Relaxed point defects in CaTaN2 (R-3m)

Each is one defect in a periodic cell, named by the atoms that it adds and removes. Nearby atoms may have rearranged, and its site needn't be the most stable one. Unless it was free, the lattice is the bulk crystal's, which may come from another functional.

One interstitial He atom (Ca13HeN26Ta13), relaxed in r2SCAN with the lattice free:
53
Lattice="-4.7527 -4.5733 5.5682 -6.337 1.8293 -5.5682 -9.5055 -9.1466 -5.5682" pbc="T T T"
N -14.267 -6.397 -9.554
Ta -14.253 -8.238 -8.372
Ta -12.689 -5.511 -8.364
N -17.441 -10.072 -7.231
N -12.696 -7.306 -7.191
N -11.096 -4.576 -7.187
N -9.524 -1.843 -7.191
Ca -15.782 -9.186 -5.57
Ca -12.681 -9.141 -5.609
Ca -14.281 -6.398 -5.578
Ca -11.113 -6.406 -5.589
Ca -9.517 -3.669 -5.578
Ca -7.942 -0.913 -5.609
N -15.852 -10.966 -3.985
N -14.278 -8.231 -3.986
N -11.107 -8.242 -3.997
N -12.685 -5.496 -4.01
N -9.512 -5.496 -3.985
N -7.932 -2.75 -3.986
N -6.357 0.009 -3.997
Ta -11.103 -10.061 -2.898
Ta -14.285 -10.068 -2.796
Ta -12.691 -7.299 -2.804
Ta -9.517 -7.302 -2.796
Ta -11.142 -4.566 -2.811
Ta -7.953 -4.56 -2.796
Ta -9.533 -1.842 -2.804
Ta -6.338 -1.838 -2.796
N -12.696 -9.14 -1.663
N -9.508 -9.142 -1.663
N -14.265 -11.887 -1.62
N -11.103 -6.41 -1.62
N -7.94 -6.407 -1.619
N -9.504 -3.657 -1.623
N -6.351 -3.652 -1.619
N -4.772 -0.911 -1.62
He -11.103 -10.061 -0.445
Ca -12.758 -11.02 -0.002
Ca -11.106 -8.149 -0.002
Ca -9.516 -5.477 -0.021
Ca -6.35 -5.488 -0.026
Ca -4.758 -2.752 -0.021
Ca -7.926 -2.738 -0.01
N -9.529 -7.319 1.583
N -7.943 -4.571 1.558
N -4.76 -4.567 1.558
N -3.17 -1.828 1.571
N -11.103 -10.061 1.696
Ta -9.497 -9.137 2.773
Ta -7.908 -6.372 2.757
Ta -6.337 -3.697 2.757
N -6.35 -5.488 3.975
Ca -4.763 -4.581 5.527
